Relaxed surfaces of Y4CoSc3W4O24 (Cc)

Miller indices refer to the conventional cell with roughly a = 14.8 Å, b = 10.3 Å, c = 11.1 Å, beta = 90.1°. A slab's termination, or an adsorbate's site, needn't be the most stable one. Unless it was free, the lattice is the bulk crystal's, which may come from another functional.

A (001) slab (2 Co, 48 O, 6 Sc, 8 W and 8 Y atoms), relaxed in r2SCAN+rVV10 with the first 29 atoms held:
72
Lattice="9.0217 0 0 3.0853 8.4777 0 0 0 27.1512" pbc="T T F"
O 9.386 6.46 11.17
Y 0.853 1.923 11.279
Y 6.95 6.163 11.316
O 5.78 1.463 12.075
O 2.773 5.498 12.11
Co 6.925 2.955 12.218
O 2.142 0.368 12.401
W 3.979 0.9 12.362
O 8.134 4.473 12.351
W 9.961 5.059 12.374
Sc 3.884 7.214 12.379
O 1.414 3.36 13.017
O 7.551 7.685 13.01
O 8.229 1.834 13.178
O 5.448 6.037 13.21
O 3.91 1.764 13.973
O 6.032 3.408 13.967
O 9.926 5.937 13.973
O 2.954 7.676 14.109
W 8.406 0.903 14.732
O 3.686 4.568 14.717
W 5.534 4.998 14.701
O 6.601 0.333 14.772
Sc 2.35 2.968 14.757
Sc 8.398 7.192 14.775
O 1.203 1.301 15.025
O 7.326 5.496 15.05
Y 5.37 1.906 15.87
Y 2.47 6.162 15.876
O 7.609 3.095 7.74
O 4.533 7.315 7.654
O 5.1 4.237 8.578
O 11.109 8.396 8.605
O 5.566 1.755 9.121
W 6.632 3.464 9.101
W 3.669 7.654 9.088
O 2.589 5.951 9.159
Sc 3.654 1.116 9.317
O 1.63 0.814 9.414
O 7.677 5.121 9.433
Sc 9.691 5.405 9.363
Y 6.747 0.32 10.41
Y 3.784 4.51 10.401
O 10.308 4.011 10.493
O 4.767 6.623 10.487
O 7.414 8.269 10.517
O 7.699 2.453 10.564
O 3.368 2.212 10.997
O 5.862 4.046 11.136
O 11.866 8.371 11.125
O 10.367 4.132 16.004
O 7.325 8.344 16.004
O 7.849 2.202 16.106
O 4.937 6.41 16.114
O 3.226 2.358 16.638
O 5.802 4.05 16.555
O 11.874 8.245 16.635
O 9.269 6.625 16.658
Y 2.206 0.271 16.799
Y 8.352 4.511 16.804
O 3.395 4.995 17.638
Co 5.236 5.398 17.593
O 6.113 0.788 17.727
Sc 8.147 1.098 17.822
O 7.005 5.909 17.91
O 1.003 1.8 17.986
W 8.132 7.634 18.039
W 2.242 3.437 18.062
O 9.778 4.319 18.562
O 6.586 8.396 18.562
O 3.074 3.01 19.483
O 8.981 7.225 19.462

A (010) slab (4 Co, 96 O, 12 Sc, 16 W and 16 Y atoms), relaxed in r2SCAN+rVV10:
144
Lattice="11.0558 0 0 0.055 14.78 0 0 0 27.8224" pbc="T T F"
O 8.776 8.08 7.986
Y 0.535 12.862 7.964
Y 0.599 5.697 8.052
O 0.317 0.01 8.719
O 0.537 3.626 8.725
O 9.71 5.598 8.801
O 0.314 10.853 8.766
O 9.582 13.046 8.845
O 0.331 7.632 8.909
O 3.585 0.493 9.373
W 9.384 7.504 9.501
O 3.106 10.162 9.45
O 1.875 12.698 9.544
O 9.419 1.646 9.593
O 3.261 3.251 9.57
Sc 9.631 3.762 9.709
O 1.704 5.63 9.818
Sc 9.56 11.105 9.877
W 9.693 14.653 9.897
Sc 1.953 0.001 10.098
W 1.642 10.835 10.244
W 1.703 3.591 10.287
Y 4.97 1.686 10.445
O 7.966 6.922 10.418
O 9.483 9.17 10.366
Co 1.286 7.323 10.486
O 7.87 3.981 10.595
Y 4.936 9.306 10.574
O 7.757 11.577 10.577
O 1.28 1.883 10.847
O 8.185 14.414 10.801
O 1.172 9.152 10.923
O 10.724 6.999 11.238
O 10.776 3.928 11.254
O 5.01 7.201 11.348
O 10.88 11.43 11.255
O 10.827 14.476 11.281
O 5.35 3.758 11.357
O 5.262 11.29 11.398
O 6.824 9.279 11.622
O 5.389 14.475 11.625
O 6.861 1.732 11.784
O 2.294 11.493 11.835
O 2.204 4.215 11.958
O 2.272 6.95 12.067
O 2.511 14.152 12.071
W 7.09 3.598 12.189
Sc 7.033 7.326 12.236
W 7.067 11.138 12.2
O 3.824 1.694 12.301
O 3.844 9.183 12.412
Co 7.076 14.767 12.392
Y 10.629 1.904 12.497
Y 10.521 9.154 12.465
Sc 3.963 3.669 12.874
O 7.094 5.352 12.912
Y 0.462 5.484 12.871
W 3.879 7.287 12.895
Y 0.646 12.876 12.867
O 7.154 12.892 12.905
O 8.672 10.588 12.992
Sc 3.978 11.144 12.988
W 4.017 14.671 12.979
O 8.696 3.147 13.085
O 8.832 0.489 13.223
O 8.758 7.844 13.25
O 4.183 5.572 13.533
O 4.295 12.974 13.734
O 5.708 7.625 13.832
O 0.344 0.285 13.923
O 5.872 0.285 13.899
O 5.84 3.327 13.868
O 5.914 10.76 13.862
O 0.312 3.327 13.955
O 0.18 7.625 13.99
O 0.386 10.76 13.96
O 9.823 12.974 14.089
O 9.711 5.572 14.29
O 3.304 0.489 14.6
O 3.23 7.844 14.573
O 3.168 3.147 14.737
O 3.144 10.588 14.83
Sc 9.506 11.144 14.835
W 9.545 14.671 14.843
Sc 9.491 3.669 14.948
O 1.566 5.352 14.911
W 9.407 7.287 14.928
O 1.626 12.892 14.917
Y 5.99 5.484 14.952
Y 6.174 12.876 14.956
Y 5.101 1.904 15.325
Y 4.993 9.154 15.357
O 9.372 9.183 15.41
Co 1.548 14.767 15.43
O 9.352 1.694 15.521
W 1.562 3.598 15.634
Sc 1.505 7.326 15.587
W 1.539 11.138 15.623
O 7.8 6.95 15.755
O 8.039 14.152 15.751
O 7.732 4.215 15.865
O 1.333 1.732 16.039
O 7.822 11.493 15.988
O 1.297 9.279 16.2
O 10.917 14.475 16.197
O 10.79 11.29 16.425
O 10.878 3.758 16.466
O 10.538 7.201 16.474
O 5.299 14.476 16.541
O 5.248 3.928 16.569
O 5.196 6.999 16.584
O 5.352 11.43 16.568
O 6.7 9.152 16.9
O 6.808 1.883 16.976
O 2.657 14.414 17.021
O 2.342 3.981 17.228
Y 10.464 9.306 17.248
O 2.229 11.577 17.246
Co 6.814 7.323 17.336
Y 10.498 1.686 17.377
O 2.438 6.922 17.404
W 7.231 3.591 17.536
O 3.955 9.17 17.456
W 7.17 10.835 17.579
Sc 7.481 0.001 17.724
Sc 4.033 11.105 17.946
W 4.165 14.653 17.925
O 7.232 5.63 18.004
Sc 4.103 3.762 18.113
O 3.891 1.646 18.23
O 8.789 3.251 18.253
W 3.856 7.504 18.322
O 7.403 12.698 18.278
O 9.113 0.493 18.45
O 8.634 10.162 18.372
O 5.859 7.632 18.913
O 4.182 5.598 19.021
O 4.054 13.046 18.977
O 5.845 0.01 19.103
O 6.065 3.626 19.097
O 5.842 10.853 19.056
Y 6.126 5.697 19.77
O 3.249 8.08 19.836
Y 6.063 12.862 19.858

A (110) slab (4 Co, 96 O, 12 Sc, 16 W and 16 Y atoms), relaxed in r2SCAN+rVV10 with the first 72 atoms held:
144
Lattice="9.0217 0 0 -0.0337 11.0558 0 0 0 32.1448" pbc="T T F"
O 6.229 0.372 11.898
O 1.73 5.222 11.881
O 1.486 2.379 12.397
Sc 0.815 7.108 12.503
Sc 5.329 9.503 12.487
O 5.922 3.174 12.59
W 5.109 1.574 12.92
W 0.671 3.932 12.885
O 4.482 7.738 12.977
O 8.907 8.836 12.969
O 8.788 0.247 13.592
O 4.308 5.315 13.619
O 8.785 5.775 13.572
O 4.239 10.813 13.573
Y 2.133 0.477 13.909
O 3.675 2.214 13.948
O 8.257 3.306 13.922
Y 6.669 5.073 13.989
O 2.159 7.126 14.135
O 6.618 9.497 14.106
O 6.149 1.306 14.493
O 1.667 4.222 14.459
W 3.995 7.086 14.667
W 8.423 9.456 14.675
Sc 8.141 1.575 14.95
Sc 3.626 3.953 14.966
O 1.22 9.748 15.074
O 5.796 6.797 15.23
O 3.927 8.695 15.535
O 8.246 7.9 15.603
O 1.112 1.594 15.654
O 5.587 3.911 15.674
Y 0.87 6.001 15.689
Y 5.387 10.592 15.681
O 3.349 5.838 16.01
O 7.839 10.741 16.017
O 3.283 0.309 16.128
O 7.723 5.288 16.193
Co 6.942 6.938 16.722
Sc 2.367 9.477 16.74
O 7.57 2.401 16.824
O 3.029 3.164 16.842
O 1.431 7.736 17.129
W 2.24 1.553 17.199
O 6.049 8.686 17.179
W 6.623 3.891 17.264
O 1.287 5.276 17.812
O 5.841 5.774 17.779
O 1.332 10.834 17.845
O 5.798 0.246 17.865
Y 8.202 0.505 18.189
O 0.816 2.199 18.236
Y 3.662 5.059 18.169
O 8.15 7.067 18.241
O 5.299 3.156 18.274
O 3.703 9.433 18.34
O 3.385 1.262 18.698
O 7.704 4.237 18.778
W 0.956 7.089 18.827
W 5.551 9.416 18.771
Sc 0.642 3.961 19.204
Co 5.179 1.404 19.264
O 2.79 6.824 19.265
O 7.343 9.764 19.269
O 0.921 8.686 19.708
O 5.465 7.923 19.806
O 7.019 1.535 19.881
O 2.604 3.957 19.862
Y 6.967 6.029 19.928
Y 2.487 10.588 19.937
O 0.381 5.882 20.225
O 4.919 10.808 20.174
O 8.539 0.568 7.441
O 4.026 5.063 7.64
O 4.331 2.328 8.323
O 8.928 3.223 8.282
Sc 8.255 9.717 8.336
Co 3.706 6.742 8.417
O 7.328 7.978 8.565
O 2.983 8.471 8.679
W 8.275 1.692 8.839
W 3.638 3.821 8.946
O 7.316 5.341 9.347
O 2.74 0.232 9.437
O 2.592 5.748 9.413
O 7.166 10.852 9.443
O 6.679 2.312 9.529
O 2.107 3.157 9.705
Y 0.525 5.014 9.743
O 5.057 6.984 9.699
O 0.605 9.523 9.697
Y 5.063 0.585 9.767
W 2.514 9.453 10.132
O 0.309 1.253 10.235
W 6.934 7.109 10.155
O 4.599 4.2 10.403
O 8.751 6.884 10.726
O 4.296 9.741 10.7
Co 2.113 1.394 10.8
Sc 6.623 4.081 10.754
O 6.831 8.637 11.209
O 8.543 3.901 11.345
O 2.327 8.051 11.311
O 3.92 1.566 11.384
Y 3.892 6.135 11.522
Y 8.419 10.498 11.519
O 6.303 5.894 11.697
O 1.815 10.807 11.685
O 4.793 5.21 20.329
O 0.271 0.341 20.362
O 4.599 2.378 20.826
O 0.017 3.115 21.011
Sc 3.905 7.118 20.972
Sc 8.433 9.453 20.966
W 8.219 1.551 21.443
W 3.778 3.905 21.389
O 3.067 8.87 21.428
O 7.573 7.726 21.453
O 2.864 0.29 22.021
O 7.38 5.24 22.035
O 2.88 5.755 22.123
O 7.351 10.774 22.139
Y 5.162 0.579 22.371
O 2.351 3.279 22.409
Y 0.662 4.943 22.419
O 6.81 2.2 22.476
O 5.282 7.18 22.508
O 0.772 9.378 22.498
O 4.805 4.21 22.922
O 0.244 1.271 22.975
W 7.241 7.115 23.222
W 2.723 9.445 23.216
Sc 2.344 1.501 23.485
Sc 6.88 4.015 23.498
O 8.936 6.686 23.597
O 4.409 9.903 23.581
Y 4.184 6.133 23.907
Y 8.674 10.387 23.925
O 4.194 1.678 23.961
O 8.733 3.851 23.993
O 2.732 7.878 24.092
O 7.222 8.666 24.128
O 6.368 5.902 24.443
O 1.843 10.641 24.439

A (100) slab (4 Co, 96 O, 12 Sc, 16 W and 16 Y atoms), relaxed in r2SCAN+rVV10 with the first 52 atoms held:
144
Lattice="10.3495 0 0 0 11.0558 0 0 0 28.8764" pbc="T T F"
O 1.941 2.148 12.703
O 8.408 7.676 12.703
O 7.139 2.141 12.821
O 3.21 7.669 12.821
O 2.579 5.247 13.041
O 7.762 5.217 12.971
O 2.587 10.745 12.971
O 7.77 10.775 13.041
Sc 6.249 3.904 13.238
Sc 4.101 9.432 13.238
W 3.605 1.504 13.287
Sc 1.083 3.887 13.252
W 6.744 7.031 13.287
Sc 9.267 9.415 13.252
W 8.804 1.491 13.39
W 1.545 7.019 13.39
O 10.278 0.244 13.628
O 5.083 0.298 13.615
O 0.072 5.772 13.628
O 5.267 5.826 13.615
O 4.345 3.101 13.768
O 9.551 3.1 13.836
O 0.798 8.628 13.836
O 6.005 8.629 13.768
O 2.913 1.232 15.04
O 7.436 6.76 15.04
Y 8.831 4.993 15.121
Y 1.519 10.521 15.121
O 8.233 1.197 15.188
O 6.836 3.894 15.223
Y 3.631 4.998 15.186
O 2.117 6.725 15.188
O 3.514 9.422 15.223
Y 6.719 10.526 15.186
O 1.628 3.839 15.264
O 8.722 9.367 15.264
O 4.593 3.226 16.444
O 5.756 8.754 16.444
O 9.681 3.084 16.518
O 0.668 8.612 16.518
O 5.163 0.165 16.682
O 10.297 0.173 16.684
O 0.052 5.701 16.684
O 5.187 5.693 16.682
Sc 3.681 1.495 16.934
Sc 6.668 7.023 16.934
Co 8.798 1.334 16.983
W 0.92 3.816 17.024
W 6.268 3.847 17.028
Co 1.552 6.862 16.983
W 9.43 9.344 17.024
W 4.082 9.375 17.028
O 7.887 1.143 7.662
O 2.463 6.671 7.662
O 3.02 1.195 7.906
O 1.722 3.866 7.867
O 6.762 3.905 7.938
Y 3.588 5.021 7.936
O 7.329 6.723 7.906
O 3.587 9.433 7.938
O 8.628 9.394 7.867
Y 6.762 10.549 7.936
Y 8.627 5.091 8.04
Y 1.722 10.619 8.04
O 9.748 3.216 8.969
O 0.601 8.744 8.969
O 4.489 3.033 9.128
O 5.861 8.561 9.128
O 5.109 0.177 9.339
O 10.328 0.157 9.271
Sc 8.761 1.474 9.333
O 0.021 5.685 9.271
O 5.24 5.705 9.339
Sc 1.589 7.002 9.333
Co 3.587 1.328 9.596
W 1.071 3.815 9.561
W 6.07 3.776 9.621
Co 6.762 6.856 9.596
W 4.279 9.304 9.621
W 9.278 9.343 9.561
O 2.539 5.116 9.962
O 7.627 5.208 10.015
O 7.81 10.644 9.962
O 2.722 10.736 10.015
O 1.915 2.264 10.057
O 8.434 7.791 10.057
O 6.99 2.318 10.188
O 3.359 7.846 10.188
Y 1.023 0.407 11.417
Y 6.243 0.434 11.446
O 0.383 4.145 11.364
O 5.464 4.174 11.418
Y 9.327 5.935 11.417
Y 4.106 5.962 11.446
O 4.885 9.702 11.418
O 9.967 9.672 11.364
O 4.178 1.498 11.505
O 6.172 7.026 11.505
O 9.382 1.526 11.619
O 0.968 7.054 11.619
O 7.662 5.141 17.411
O 2.415 5.175 17.397
O 2.688 10.669 17.411
O 7.934 10.703 17.397
O 7.098 2.299 17.51
O 3.251 7.827 17.51
O 1.825 2.329 17.641
O 8.524 7.857 17.641
Y 6.358 0.343 18.822
O 9.473 1.583 18.826
O 5.49 4.159 18.818
Y 3.991 5.871 18.822
O 0.877 7.111 18.826
O 4.86 9.687 18.818
Y 1.137 0.389 18.889
O 4.401 1.638 18.939
O 0.25 4.159 18.852
Y 9.213 5.917 18.889
O 5.948 7.166 18.939
O 10.1 9.687 18.852
O 7.165 2.135 20.325
O 3.185 7.663 20.325
O 2.046 2.164 20.427
O 2.462 5.268 20.427
O 7.625 5.283 20.422
O 8.303 7.692 20.427
O 2.725 10.811 20.422
O 7.887 10.796 20.427
W 8.903 1.434 20.515
W 1.446 6.962 20.515
W 3.778 1.436 20.604
W 6.572 6.963 20.604
Sc 0.951 3.898 20.655
Sc 6.148 3.892 20.651
Sc 4.202 9.419 20.651
Sc 9.398 9.426 20.655
O 10.238 0.234 21.043
O 0.111 5.762 21.043
O 5.054 0.192 21.128
O 5.295 5.719 21.128
O 9.615 2.826 21.414
O 0.734 8.354 21.414
O 4.502 2.81 21.51
O 5.847 8.338 21.51

A (111) slab (4 Co, 96 O, 12 Sc, 16 W and 16 Y atoms), relaxed in r2SCAN+rVV10 with the first 51 atoms held:
144
Lattice="9.0217 0 0 -3.119 13.9464 0 0 0 28.4871" pbc="T T F"
O 7.343 4.392 11.912
W 2.206 7.909 11.997
Y -0.853 6.475 12.146
O -1.485 8.811 12.216
O 5.553 10.709 12.22
O 7.568 1.441 12.405
O 2.995 9.406 12.694
Y 2.487 4.641 12.943
O 5.244 0.25 12.953
O 3.351 6.767 13.011
O 2.971 2.317 13.066
Sc -0.607 3.14 13.089
O 0.783 7.792 13.214
O 4.919 4.671 13.266
W 3.962 13.842 13.351
Co 5.145 6.536 13.547
W 6.59 9.727 13.47
O -1.332 11.487 13.47
Y 0.836 12.359 13.502
O 5.763 13.271 13.622
O 3.315 12.034 13.658
O 0.259 5.026 13.791
O 5.266 8.528 13.826
O 6.985 6.265 14.117
O 0.682 2.151 14.371
O -0.81 13.919 14.589
O 7.324 3.52 14.748
O 1.253 10.493 14.748
W 2.486 1.772 14.798
O -1.352 9.081 14.883
Y 3.628 10.103 14.899
Co -2.113 12.475 14.892
O 7.013 0.645 15.018
O 5.808 10.908 15.025
O 2.818 3.897 15.06
Sc 0.608 8.602 15.054
O 4.305 1.762 15.292
W -0.861 5.359 15.334
O 4.537 6.316 15.407
Y 5.184 3.887 15.451
O 2.57 8.2 15.573
O 1.397 12.861 15.701
O -0.048 6.83 16.044
O -0.905 11.654 16.177
Y 8.472 2.063 16.287
O -3.006 13.585 16.318
O 0.179 4.191 16.419
Sc 5.452 0.534 16.45
O 6.726 5.243 16.539
O 1.902 1.977 16.645
W 0.923 11.316 16.656
O -1.483 7.334 6.845
O 3.953 9.572 7.363
O 6.109 11.706 7.761
O 1.507 1.678 8.059
O 1.354 6.902 8.141
W -0.511 6.9 8.193
O -0.925 5.151 8.278
Sc -2.54 13.829 8.267
O 4.609 13.937 8.251
Y 3.763 1.389 8.409
O 4.045 6.171 8.413
O -0.12 8.931 8.433
W 5.078 10.434 8.42
O 5.726 2.364 8.503
Co 6.923 3.718 8.585
O -0.376 13.31 8.642
Y 2.021 9.029 8.741
O 1.356 11.223 8.911
O 1.533 4.082 9.027
O 6.119 9.226 9.258
O 8.196 2.762 9.453
Sc 2.547 5.761 9.485
O 6.01 4.84 9.689
Y 5.367 7.084 9.671
O 3.948 10.915 9.703
W 1.037 2.573 9.82
O -1.294 7.206 9.928
O 4.796 0.052 9.981
Y 7.015 0.883 9.979
W 0.555 12.381 9.984
O 0.471 0.597 10.225
O 2.882 2.073 10.206
Sc -0.877 9.328 10.181
O 3.284 7.825 10.356
O -1.036 11.365 10.359
O 1.055 8.922 10.813
O 3.73 4.761 10.977
O 5.452 2.571 11.332
O 1.379 6.201 11.345
W 5.518 4.347 11.41
O 1.587 11.67 11.473
O 4.301 13.054 11.467
O 0.917 3.213 11.565
Sc 3.914 1.19 11.695
Sc 3.547 11.208 11.715
Y -2.385 12.745 11.68
O -0.269 13.429 11.681
O 5.782 6.491 11.795
W 3.761 7.276 16.714
O 4.782 8.858 16.693
Y -2.161 9.869 16.76
O 2.71 10.783 16.885
Sc 2.231 4.052 16.968
O 0.264 9.485 17.024
O 6.347 2.351 17.095
O 2.339 6.147 17.266
O 4.18 3.719 17.505
O 3.662 13.333 17.608
O 5.515 11.293 17.957
W 5.488 13.132 18.016
O 4.43 0.887 18.156
O 4.837 6.553 18.156
Y 0.783 7.661 18.218
O -1.74 8.109 18.211
O -0.149 1.206 18.368
O 0.743 11.871 18.362
Sc 6.712 5.82 18.467
O 2.864 8.312 18.541
Sc 3.798 10.206 18.65
W 5.271 2.687 18.806
O -1.733 13.084 18.754
O -0.253 5.723 18.942
O 1.575 3.536 18.986
Y 2.302 1.217 19.165
O 6.2 4.192 19.334
Y 2.451 13.347 19.631
O 6.449 1.573 19.779
O 5.209 9.085 19.778
O 2.913 11.279 19.877
Sc -0.587 12.041 19.926
O 4.843 13.425 19.87
O 3.92 2.652 19.959
W 0.931 4.845 20.029
Y 4.106 7.234 20.049
W -1.896 8.557 19.995
Co 8.31 1.223 20.086
O -0.144 8.141 20.226
O 2.224 6.04 20.425
O -1.599 10.303 20.439
O 0.389 13.542 20.489
O 6.353 6.968 20.575
O 0.813 1.353 20.784
O 0.16 4.235 21.419

A (11-1) slab (4 Co, 96 O, 12 Sc, 16 W and 16 Y atoms), relaxed in r2SCAN+rVV10 with the first 52 atoms held:
144
Lattice="9.0217 0 0 3.0516 13.9177 0 0 0 28.5061" pbc="T T F"
O 2.79 8.777 11.902
W 6.623 5.232 12.101
Y 3.662 6.71 12.108
O 1.112 2.43 12.224
O 3.029 4.399 12.21
O 2.971 11.687 12.418
O 7.57 3.783 12.66
Y 6.967 8.55 12.912
O 9.703 12.904 12.916
O 7.704 6.429 13.092
Sc 3.9 10.033 13.101
O 7.568 10.821 13.093
O 9.403 8.615 13.237
O 3.283 1.7 13.382
O 5.299 5.264 13.351
W 11.508 13.218 13.393
Y 5.421 0.814 13.499
W 2.24 3.338 13.474
O 4.305 13.693 13.531
Sc 9.664 6.47 13.598
O 7.872 1.137 13.675
O 4.815 8.159 13.756
O 9.838 4.482 13.903
O 2.604 6.867 14.122
O 5.244 11.041 14.384
O 7.013 13.138 14.538
O 5.798 2.708 14.799
O 3.385 4.02 14.84
O 2.848 9.627 14.761
W 7.081 11.334 14.83
Y 8.202 3.11 14.898
Sc 2.401 0.575 15.018
O 1.366 2.325 15.068
O 7.393 9.291 15.078
O 11.331 12.549 15.077
Co 5.179 4.479 15.203
W 3.757 7.747 15.338
Y 9.754 9.324 15.519
O 8.882 11.447 15.452
O 7.019 4.958 15.612
O 9.008 6.966 15.566
O 6.083 0.215 15.848
O 4.571 6.218 15.897
O 3.737 1.515 16.314
Y 3.955 11.095 16.302
O 4.753 8.935 16.41
O 4.516 13.349 16.387
O 2.32 7.882 16.542
Co 10.028 12.468 16.55
W 5.585 1.763 16.666
O 9.314 4.322 16.724
O 6.434 11.162 16.656
O 1.451 1.944 7.476
O 2.182 5.855 7.612
O 3.768 7.967 7.648
O 8.493 4.139 7.659
O 10.307 11.021 8.237
O 5.979 11.412 8.171
O 4.285 4.349 8.27
W 3.809 6.252 8.264
Sc 2.441 9.443 8.289
O 8.174 7.192 8.416
Y 8.272 11.784 8.419
W 9.575 2.989 8.501
O 3.59 13.311 8.47
O 5.729 6.326 8.65
Co 5.249 13.055 8.637
Y 6.497 4.295 8.801
O 7.108 13.696 8.784
O 5.794 1.998 8.88
O 6.13 8.833 9.289
Y 9.707 6.226 9.392
O 3.738 10.326 9.476
O 8.409 2.214 9.631
O 1.594 3.984 9.603
O 10.512 8.338 9.601
Co 6.953 7.243 9.755
W 5.609 10.407 9.86
O 9.321 13.124 9.94
W 5.111 0.809 9.995
O 3.287 6.164 9.983
Y 11.559 12.234 10.047
Sc 3.594 3.83 10.193
O 7.427 10.999 10.201
O 3.517 1.836 10.374
O 7.698 5.512 10.384
O 5.012 12.428 10.352
O 5.487 4.269 10.838
O 8.203 8.262 10.928
O 9.929 10.538 11.159
O 8.807 0.098 11.445
O 5.823 6.961 11.421
W 9.977 8.736 11.399
O 6.139 1.517 11.464
Y 2.16 0.406 11.603
O 5.448 9.947 11.65
Sc 8.139 1.953 11.663
O 10.291 6.691 11.672
Sc 8.423 11.942 11.668
O 7.352 13.661 11.675
W 8.247 5.869 16.759
O 7.325 2.419 16.918
Y 2.477 3.309 16.872
O 4.885 3.725 16.915
Sc 6.788 9.111 16.966
O 10.822 10.879 17.113
O 6.819 7.03 17.311
O 8.726 9.372 17.54
O 11.192 13.515 17.632
O 0.887 1.759 17.919
Y 5.278 5.561 17.978
O 8.969 12.201 18.084
O 9.278 6.627 18.18
W 3.96 13.836 18.152
O 2.955 5.277 18.342
O 5.37 1.355 18.403
O 4.339 11.789 18.423
Sc 2.184 7.312 18.512
O 7.325 4.882 18.621
O 2.778 0.046 18.677
Sc 8.296 2.946 18.691
O 6.041 9.563 18.937
W 9.728 10.483 18.853
O 4.325 7.329 19.127
O 2.927 2.96 19.202
O 10.898 9.104 19.231
Y 6.75 11.934 19.166
Y 10.007 13.742 19.623
Sc 3.899 1.147 19.782
O 7.455 1.885 19.924
O 8.33 10.396 19.93
O 3.414 13.652 19.921
W 2.315 4.527 20.04
O 10.713 11.598 20.014
Y 8.485 6.069 20.087
W 5.394 8.411 20.108
O 9.55 4.034 20.151
O 1.672 6.328 20.317
Sc 3.81 11.596 20.344
O 7.956 13.59 20.39
O 6.713 7.344 20.753
O 5.56 11.841 20.878
O 4.38 9.317 21.187
O 3.293 4.406 21.447

A (20-1) slab (4 Co, 96 O, 12 Sc, 16 W and 16 Y atoms), relaxed in r2SCAN+rVV10 with the first 58 atoms held:
144
Lattice="10.3495 0 0 -5.1748 13.2754 0 0 0 27.4542" pbc="T T F"
O 4.593 6.553 11.448
Sc 4.101 0.739 11.484
Sc 9.267 0.732 11.505
O 8.233 4.168 11.533
O -0.668 6.476 11.587
W 0.92 7.366 11.601
W 6.268 7.394 11.586
Y 4.088 10.1 11.91
Y -1.062 10.152 11.92
O 3.233 12.259 12.017
O -1.964 12.318 12.119
O 0.798 0.404 12.429
O 6.005 0.367 12.371
Y 1.519 2.692 12.442
Y 6.719 2.732 12.493
Sc 3.681 5.388 12.819
O 7.132 6.315 12.771
Co -1.552 5.281 12.948
O 1.82 6.415 12.864
O 0.3 8.628 12.868
O 5.55 8.589 12.855
W 1.569 12.048 12.861
W -3.63 12.095 12.954
O 3.514 1.836 13.138
O 8.722 1.813 13.203
O 5.163 4.143 13.349
O -0.052 4.151 13.346
O -2.595 10.429 13.65
O 2.587 10.365 13.608
O 0.092 11.229 13.804
O 5.247 11.192 13.845
O 7.92 4.094 14.144
O 2.65 4.035 14.192
O -1.001 6.421 14.425
O 5.756 1.961 14.525
O 4.247 6.533 14.503
O 2.261 12.798 14.468
Sc 1.074 9.423 14.561
Sc 6.258 9.416 14.582
O -3.058 12.851 14.611
O 0.668 1.884 14.665
W -0.92 2.774 14.678
W 4.082 2.802 14.664
Y 6.261 5.508 14.987
Y 1.062 5.559 14.997
O 7.116 7.666 15.094
O 1.964 7.726 15.196
O -0.83 9.05 15.449
O 4.377 9.088 15.506
Y 3.656 11.375 15.519
Y -1.544 11.415 15.571
O 3.218 1.723 15.848
Sc 6.668 0.796 15.896
O 8.529 1.823 15.941
O -0.3 4.035 15.945
O 4.8 3.997 15.932
W -1.569 7.456 15.938
Co 1.552 0.689 16.026
O -0.582 11.769 7.171
O -0.176 6.697 7.67
O 4.799 6.775 7.731
O 5.122 11.095 7.89
O 2.619 13.012 7.894
O -2.884 13.214 8.078
O 4.437 2.446 8.314
O -2.911 8.605 8.266
O -0.825 2.593 8.364
Sc 6.036 5.608 8.399
Sc 0.879 5.446 8.464
O 2.174 8.909 8.593
W -1.437 12.277 8.558
O 2.052 3.606 8.724
W 3.858 12.013 8.704
Y 6.336 1.542 8.892
Y 1.043 1.609 8.942
O 7.153 3.681 8.857
Y -1.456 7.47 9.239
O 4.448 4.923 9.444
Y 3.597 7.505 9.351
Sc -3.752 9.809 9.38
O -0.799 5.031 9.491
O -1.91 10.898 9.613
O -0.28 13.232 9.607
W 3.656 3.354 9.731
O 4.811 13.198 9.681
W 8.762 3.455 9.82
O 3.11 10.893 9.857
O 6.856 6.464 10.002
Co 1.587 9.767 9.996
O 1.623 6.445 10.062
O 0.063 8.738 10.31
O 5.139 8.776 10.281
O 2.615 1.669 10.476
O 7.779 1.74 10.529
O -0.068 2.48 10.779
O 5.128 2.466 10.764
O -2.715 8.664 11.104
O 2.431 8.678 11.22
O 2.921 4.075 11.383
O 0.944 11.063 11.37
O -4.266 11.195 11.427
W 3.623 7.485 15.987
O 1.687 10.545 16.213
O -3.478 10.509 16.288
O -0.004 12.903 16.426
O 5.258 12.867 16.401
O 7.693 5.743 16.654
O 2.542 5.814 16.671
O 5.026 6.518 16.903
O -0.158 6.572 16.879
O -2.718 12.822 17.24
O 2.571 12.768 17.26
Sc -1.234 4.671 17.648
O -2.247 8.093 17.633
O -0.45 10.6 17.644
O 0.982 2.026 17.651
Sc 3.961 4.696 17.661
O 3.004 8.138 17.735
O 4.626 10.571 17.696
O 6.078 2.093 17.779
W -4.081 11.466 17.897
W 1.236 11.475 17.867
Y 4.217 0.76 18.037
Y 9.45 0.82 17.971
O 3.377 2.781 18.322
O 8.529 2.789 18.404
Y 6.522 6.676 18.497
Y 1.351 6.698 18.579
O 0.345 4.595 18.805
Co 3.897 9.299 18.783
W 1.665 3.268 18.947
O 5.497 4.637 18.887
Sc -1.265 9.321 18.873
O 2.264 10.47 18.896
W 6.825 3.307 19.041
O -3.017 10.608 19.031
O 0.457 12.639 19.042
O -4.779 12.698 19.042
O 2.667 4.947 19.23
O 7.843 4.998 19.233
O 5.179 8.275 19.272
O 0.021 8.09 19.474
O 1.444 2.487 20.445
O 6.617 2.576 20.564
